Relaxed structures: I-42d MgGeAs2(001) on C2/c Ba2ZnO3(001)

2 cells of MgGeAs2(001) on 2 of Ba2ZnO3(001), with [010] along [100]; the film is strained by −2.4% and −4.7% in the plane and +4.7% along its normal. The learned potential PET-MAD placed the film on the substrate, for up to three pairs of terminations. DFT then relaxed up to 6 Å on each side of the interface, with the rest of the substrate held and the rest of the film rigid, and the same atoms of each slab alone.

The interface (32 As, 24 Ba, 16 Ge, 16 Mg, 36 O and 12 Zn atoms), relaxed in r2SCAN+rVV10:
136
Lattice="5.8028 0 0 0 11.3282 0 0 0 56" pbc="T T F"
O 0.705 4.355 7.178
O 3.606 10.02 7.178
Ba 3.178 4.28 7.493
Ba 0.277 9.944 7.493
O 2.915 1.947 8.342
O 0.014 7.611 8.342
Zn 3.253 0.021 8.511
Zn 0.351 5.685 8.511
Ba 0.329 2.322 8.553
Ba 3.23 7.986 8.553
O 2.006 5.615 9.637
O 4.907 11.279 9.637
O 4.865 4.572 9.671
O 1.963 10.236 9.671
Zn 3.605 5.649 10.756
Zn 0.703 11.313 10.756
Ba 3.586 2.306 10.941
Ba 0.684 7.97 10.941
O 0.955 1.919 11.153
O 3.857 7.583 11.153
Ba 0.692 4.479 11.863
Ba 3.593 10.143 11.863
O 3.439 4.546 12.397
O 0.537 10.21 12.397
O 3.748 1.118 13.259
O 0.846 6.782 13.259
Ba 0.7 1.177 13.772
Ba 3.602 6.841 13.772
O 0.402 3.725 14.494
O 3.303 9.389 14.494
Ba 3.605 3.339 14.742
Ba 0.704 9.003 14.742
Zn 0.693 5.641 14.875
Zn 3.594 11.305 14.875
O 2.332 1.077 15.962
O 2.332 5.631 15.962
O 5.234 6.741 15.962
O 5.234 11.295 15.962
Zn 3.972 5.641 17.049
Zn 1.07 11.305 17.049
Ba 1.06 3.339 17.181
Ba 3.961 9.003 17.181
O 4.263 3.725 17.429
O 1.361 9.389 17.429
Ba 3.964 1.177 18.152
Ba 1.063 6.841 18.152
O 0.917 1.118 18.664
O 3.818 6.782 18.664
O 1.226 4.546 19.526
O 4.127 10.21 19.526
Ba 3.954 4.518 20.04
Ba 1.04 10.165 20.046
O 3.703 1.938 20.685
O 0.859 7.536 20.75
Ba 3.954 8.025 20.94
Ba 1.039 2.308 20.965
Zn 3.929 0.015 21.153
Zn 1.068 5.608 21.225
O 2.616 10.289 22.174
O 5.511 0.018 22.314
O 5.519 4.653 22.337
O 2.595 5.428 22.483
Ba 4.183 2.47 23.216
Ba 1.371 7.96 23.314
Zn 1.374 0.106 23.419
O 1.73 2.006 23.423
Zn 4.283 5.851 23.404
O 4.605 7.735 23.434
Ba 4.238 10.079 24.356
Ba 1.235 4.16 24.651
O 1.49 10.083 24.817
O 4.469 4.912 25.192
As 4.749 1.569 26.121
As 2.132 6.922 26.392
Mg 1.429 9.483 26.633
Ge 4.139 5.514 26.853
Mg 2.505 1.455 27.237
Ge 5.182 10.921 27.487
As 0.401 6.58 28.079
As 3.147 3.865 28.292
As 3.24 9.861 28.521
As 0.6 1.091 28.891
Mg 4.851 8.256 29.745
Ge 1.903 5.298 29.836
Mg 4.788 2.735 29.928
Ge 2.014 11.059 30.225
As 3.28 6.772 31.265
As 0.628 3.994 31.424
As 0.602 9.548 31.427
As 3.39 1.204 31.488
Mg 4.865 5.362 32.845
Mg 4.865 11.026 32.845
Ge 1.962 2.528 32.866
Ge 1.962 8.192 32.866
As 0.509 1.227 34.305
As 3.416 3.832 34.305
As 0.509 6.891 34.305
As 3.416 9.496 34.305
Ge 4.864 2.529 35.752
Mg 1.959 5.358 35.76
Ge 4.864 8.193 35.752
Mg 1.959 11.023 35.76
As 3.543 1.109 37.2
As 0.378 3.946 37.204
As 3.543 6.773 37.2
As 0.378 9.611 37.204
Mg 1.964 2.53 38.639
Mg 1.964 8.194 38.639
Ge 4.864 5.36 38.661
Ge 4.864 11.024 38.661
As 0.515 1 40.099
As 3.41 4.059 40.099
As 0.515 6.664 40.099
As 3.41 9.723 40.099
Ge 1.962 5.361 41.546
Ge 1.962 11.025 41.546
Mg 4.861 2.526 41.555
Mg 4.861 8.19 41.555
As 3.279 1.114 42.998
As 0.642 3.941 42.994
As 3.279 6.778 42.998
As 0.642 9.605 42.994
Ge 1.962 2.507 44.423
Ge 1.962 8.171 44.423
Mg 4.892 5.425 44.479
Mg 4.892 11.089 44.479
As 3.363 3.844 45.869
As 3.363 9.508 45.869
As 0.643 1.189 46.016
As 0.643 6.853 46.016
Ge 5.187 2.933 47.102
Ge 5.187 8.598 47.102
Mg 1.843 5.038 47.59
Mg 1.843 10.702 47.59
As 5.488 4.365 48.841
As 5.488 10.029 48.841

The strained slab of I-42d MgGeAs2(001) alone (32 As, 16 Ge and 16 Mg atoms), relaxed in r2SCAN+rVV10:
64
Lattice="5.8028 0 0 0 11.3282 0 0 0 38.4" pbc="T T F"
As 4.332 1.578 7.645
As 4.331 7.249 7.649
Mg 2.065 2.164 8.783
Mg 2.061 7.832 8.782
Ge 4.597 0.069 9.312
Ge 4.597 5.736 9.313
As 3.275 4.013 10.364
As 3.273 9.677 10.365
As 0.607 0.964 10.566
As 0.608 6.629 10.568
Mg 4.857 2.584 11.853
Mg 4.857 8.248 11.853
Ge 2 5.293 12.019
Ge 1.999 10.958 12.02
As 3.351 1.106 13.38
As 0.645 3.89 13.419
As 3.351 6.77 13.38
As 0.645 9.554 13.419
Mg 4.885 5.316 14.836
Mg 4.885 10.98 14.836
Ge 1.982 2.482 14.857
Ge 1.982 8.146 14.857
As 0.529 1.181 16.296
As 3.436 3.786 16.296
As 0.529 6.845 16.296
As 3.436 9.45 16.296
Ge 4.884 2.483 17.742
Ge 4.884 8.147 17.742
Mg 1.979 5.312 17.751
Mg 1.979 10.976 17.751
As 3.563 1.063 19.191
As 0.397 3.9 19.195
As 3.563 6.727 19.191
As 0.397 9.565 19.195
Mg 1.984 2.484 20.63
Mg 1.984 8.148 20.63
Ge 4.883 5.314 20.652
Ge 4.883 10.978 20.652
As 0.535 0.954 22.09
As 3.43 4.013 22.09
As 0.535 6.618 22.09
As 3.43 9.677 22.09
Mg 4.88 2.48 23.546
Ge 1.982 5.315 23.537
Mg 4.88 8.144 23.546
Ge 1.982 10.979 23.537
As 3.299 1.068 24.989
As 0.661 3.895 24.985
As 3.299 6.732 24.989
As 0.661 9.559 24.985
Ge 1.982 2.461 26.414
Ge 1.982 8.125 26.414
Mg 4.912 5.379 26.47
Mg 4.912 11.043 26.47
As 3.383 3.798 27.86
As 3.383 9.462 27.86
As 0.662 1.143 28.007
As 0.662 6.807 28.007
Ge 5.207 2.888 29.093
Ge 5.207 8.552 29.093
Mg 1.863 4.992 29.581
Mg 1.863 10.656 29.581
As 5.508 4.319 30.831
As 5.508 9.983 30.831
